Relaxed surfaces of LaAsO4 (P21/c)

Miller indices refer to the conventional cell with roughly a = 6.8 Å, b = 7.2 Å, c = 8.4 Å, beta = 126.3°. A slab's termination, or an adsorbate's site, needn't be the most stable one. Unless it was free, the lattice is the bulk crystal's, which may come from another functional.

A (011) slab (12 As, 12 La and 48 O atoms), relaxed in r2SCAN+rVV10:
72
Lattice="6.7512 0 0 1.7457 9.8871 0 0 0 31.3942" pbc="T T F"
O 4.378 2.168 7.844
O 6.705 3.776 8.638
La 2.256 2.436 9.049
As 5.561 2.57 8.961
O 6.626 1.299 9.403
O 4.467 6.242 9.471
O 2.482 0.083 9.692
O 2.129 4.693 9.792
O 4.571 3.136 10.234
O 6.481 8.252 10.222
La 6.604 5.735 10.394
As 3.199 5.827 10.462
O 2.042 7.046 10.745
As 5.297 9.304 10.826
La 1.877 9.44 11.084
O 2.151 2.23 11.406
O 4.567 0.547 11.582
O 4.203 8.598 11.917
O 3.844 5.325 11.954
O 6.71 3.877 12.06
As 1.062 2.73 12.598
La 4.397 2.835 12.603
O 6.366 6.615 12.699
O 6.861 1.371 12.962
O 1.622 8.489 13.421
O 2.15 3.215 13.778
La 4.069 7.068 13.831
As 7.388 7.191 13.9
O 4.274 1.195 14.485
O 1.765 6.08 14.482
O 4.423 4.644 14.556
O 3.825 9.331 14.847
O 6.286 7.763 15.045
O 6.476 2.982 15.204
La 6.556 0.488 15.361
As 3.129 0.556 15.546
As 5.367 4.086 15.848
La 1.941 4.153 16.033
O 2.021 1.66 16.19
O 3.956 6.766 16.35
O 6.418 5.197 16.548
O 5.819 9.885 16.838
O 4.223 3.447 16.909
O 1.727 8.448 16.913
As 2.854 7.338 17.494
O 6.347 1.427 17.616
La 6.173 7.461 17.563
O 1.869 6.039 17.973
O 1.636 3.271 18.432
O 3.877 7.913 18.696
La 4.099 1.806 18.791
As 0.683 1.911 18.796
O 1.787 0.765 19.334
O 6.399 9.204 19.441
O 6.04 5.931 19.477
O 3.93 4.095 19.812
O 6.345 2.412 19.988
La 1.614 5.089 20.31
As 4.945 5.225 20.569
O 1.449 7.483 20.649
As 7.043 8.702 20.932
La 3.638 8.794 21
O 3.926 1.505 21.16
O 3.761 6.277 21.172
O 8.113 9.836 21.602
O 6.015 4.558 21.702
O 5.776 8.287 21.923
O 1.871 3.343 21.991
La 6.24 2.206 22.346
As 2.936 2.072 22.433
O 1.792 0.866 22.756
O 4.119 2.474 23.55

A (010) slab (8 As, 8 La and 32 O atoms), relaxed in r2SCAN+rVV10:
48
Lattice="6.7512 0 0 1.7457 6.7745 0 0 0 30.0713" pbc="T T F"
O 6.199 1.624 7.967
O 1.914 0.183 8.539
As 0.788 1.382 8.948
La 4.065 1.433 9.032
O 1.823 2.727 9.124
O 4.178 3.92 9.253
O 6.314 5.867 9.507
As 5.303 4.711 10.231
La 1.955 4.929 10.312
O 6.861 0.793 10.406
O 6.47 3.65 10.825
O 4.174 1.575 11.42
O 4.283 5.329 11.442
O 2.07 3.3 12.143
O 8.288 5.997 12.533
La 6.507 1.918 12.566
As 3.1 2.06 12.635
O 2.012 0.888 13.136
O 6.341 4.17 13.64
O 4.119 2.672 13.839
La 4.08 5.316 13.912
As 7.386 5.462 13.865
O 6.275 6.705 14.185
O 6.676 1.601 15.044
O 1.821 5.173 15.027
O 2.222 0.07 15.887
As 1.111 1.312 16.207
La 4.417 1.458 16.159
O 4.378 4.102 16.232
O 2.156 2.604 16.432
O 6.485 5.887 16.936
As 5.397 4.715 17.437
O 0.209 0.778 17.538
La 1.99 4.856 17.505
O 6.427 3.474 17.929
O 4.214 1.445 18.629
O 4.323 5.199 18.652
O 2.027 3.124 19.246
O 1.636 5.982 19.665
La 6.541 1.846 19.76
As 3.194 2.063 19.84
O 2.183 0.908 20.565
O 4.318 2.855 20.818
O 6.674 4.048 20.948
La 4.432 5.342 21.039
As 7.708 5.393 21.123
O 6.583 6.591 21.532
O 2.298 5.15 22.105

A (001) slab (8 As, 8 La and 32 O atoms), relaxed in r2SCAN+rVV10:
48
Lattice="6.7512 0 0 0 7.2014 0 0 0 28.9806" pbc="T T F"
O 5.011 1.031 7.916
O 4.576 4.956 8.531
O 2.594 2.534 8.607
As 3.713 1.299 8.954
O 2.595 0.014 9.165
La 0.259 1.247 9.277
O 0.151 3.624 9.439
La 2.461 4.793 9.704
As 5.729 4.823 9.71
O 0.025 6.142 9.99
O 4.632 1.636 10.363
O 4.854 4.636 11.16
O 2.335 3.019 11.399
O 0.26 1.241 11.799
O 2.102 5.831 11.89
As 1.208 2.461 12.526
La 4.524 2.519 12.609
O 4.315 0.029 12.904
O 0.082 3.624 12.98
La 6.554 6.093 12.972
As 3.132 6.066 13.205
O 2.247 1.907 13.719
O 4.01 4.72 13.735
O 2.008 6.374 14.432
O 6.489 0.827 14.548
O 4.487 2.481 15.245
O 6.25 5.295 15.262
As 5.365 1.136 15.776
La 1.943 1.108 16.009
O 1.663 3.577 16.001
O 4.182 7.172 16.077
La 3.973 4.683 16.372
As 0.538 4.74 16.455
O 6.394 1.371 17.09
O 1.486 5.961 17.182
O 6.162 4.183 17.582
O 3.642 2.565 17.82
O 3.865 5.566 18.618
O 1.721 1.059 18.991
As 2.767 2.379 19.27
La 6.036 2.409 19.276
O 1.594 3.577 19.541
La 1.487 5.954 19.704
O 5.901 7.187 19.816
As 4.784 5.902 20.027
O 3.921 2.245 20.45
O 5.902 4.668 20.373
O 3.486 6.17 21.065

A (011) slab (20 As, 20 La and 80 O atoms), relaxed in r2SCAN+rVV10 with the first 48 atoms held:
120
Lattice="6.7512 0 0 1.7457 9.8871 0 0 0 41.2628" pbc="T T F"
As 5.365 4.092 15.854
La 1.939 4.15 16.011
O 2.028 1.668 16.168
O 3.966 6.755 16.32
O 6.421 5.219 16.515
O 4.084 0.018 16.837
O 4.23 3.464 16.933
O 1.728 8.428 16.913
As 2.863 7.313 17.474
La 6.188 7.466 17.542
O 6.324 1.38 17.689
O 1.91 5.986 17.926
O 1.581 3.297 18.403
O 3.918 7.904 18.64
La 4.055 1.817 18.787
As 0.629 1.97 18.854
O 1.764 0.856 19.415
O 6.012 5.82 19.396
O 6.159 9.265 19.492
O 3.821 4.064 19.814
O 6.277 2.529 20.009
O 1.463 7.615 20.16
La 1.552 5.134 20.317
As 4.877 5.192 20.474
As 7.111 8.734 20.789
La 3.685 8.791 20.946
O 3.774 6.31 21.102
O 3.966 1.509 21.254
O 8.167 9.861 21.449
O 1.728 3.183 21.847
O 5.829 4.66 21.771
O 5.976 8.105 21.867
As 2.863 2.068 22.409
La 6.188 2.221 22.476
O 1.319 6.022 22.623
O 1.91 0.741 22.86
O 3.327 7.939 23.337
O 3.918 2.658 23.574
La 5.8 6.459 23.721
As 2.374 6.612 23.789
O 6.012 0.575 24.33
O 3.509 5.497 24.35
O 6.159 4.02 24.426
O 5.567 8.706 24.748
O 1.271 7.171 24.943
O 1.463 2.37 25.095
La 3.298 9.776 25.252
As 6.623 9.834 25.409
O 4.371 2.171 7.833
O 6.696 3.776 8.639
La 2.249 2.432 9.04
As 5.552 2.568 8.953
O 6.617 1.296 9.392
O 4.458 6.237 9.463
O 2.481 0.078 9.678
O 2.121 4.686 9.801
O 4.556 3.126 10.226
O 6.478 8.247 10.216
La 6.596 5.735 10.394
As 3.194 5.824 10.46
O 2.038 7.043 10.747
As 5.294 9.301 10.815
La 1.876 9.442 11.082
O 2.129 2.205 11.394
O 4.564 0.544 11.571
O 3.852 5.324 11.947
O 4.2 8.6 11.91
O 6.696 3.872 12.053
As 1.049 2.723 12.587
La 4.387 2.826 12.593
O 6.365 6.622 12.701
O 6.845 1.373 12.971
O 1.625 8.5 13.418
O 2.143 3.218 13.755
La 4.072 7.065 13.825
As 7.393 7.201 13.896
O 4.279 1.188 14.474
O 1.769 6.086 14.467
O 4.42 4.62 14.551
O 3.826 9.326 14.853
O 6.296 7.78 15.044
O 6.476 2.97 15.245
La 6.557 0.493 15.387
As 3.134 0.556 15.537
As 7.108 3.483 25.726
La 3.686 3.545 25.875
O 3.766 1.069 26.018
O 5.692 6.145 26.219
O 1.411 4.6 26.41
O 7.568 9.305 26.712
O 5.963 2.85 26.789
O 3.468 7.839 26.796
As 4.595 6.724 27.367
La 7.916 6.861 27.438
O 1.348 0.82 27.508
O 3.612 5.425 27.845
O 3.397 2.666 28.292
O 5.624 7.303 28.562
La 5.855 1.212 28.669
As 2.442 1.315 28.676
O 3.546 0.167 29.21
O 8.136 8.601 29.316
O 1.037 5.325 29.353
O 5.679 3.494 29.692
O 1.362 1.833 29.868
La 3.361 4.483 30.181
As 6.694 4.624 30.448
O 3.199 6.882 30.516
As 2.043 8.102 30.803
La 5.393 8.191 30.868
O 5.686 0.912 31.037
O 5.51 5.678 31.047
O 3.116 9.239 31.462
O 1.01 3.961 31.585
O 7.53 7.688 31.8
O 3.626 2.743 31.871
La 1.243 1.606 32.223
As 4.691 1.471 32.309
O 3.547 0.262 32.624
O 5.872 1.867 33.43
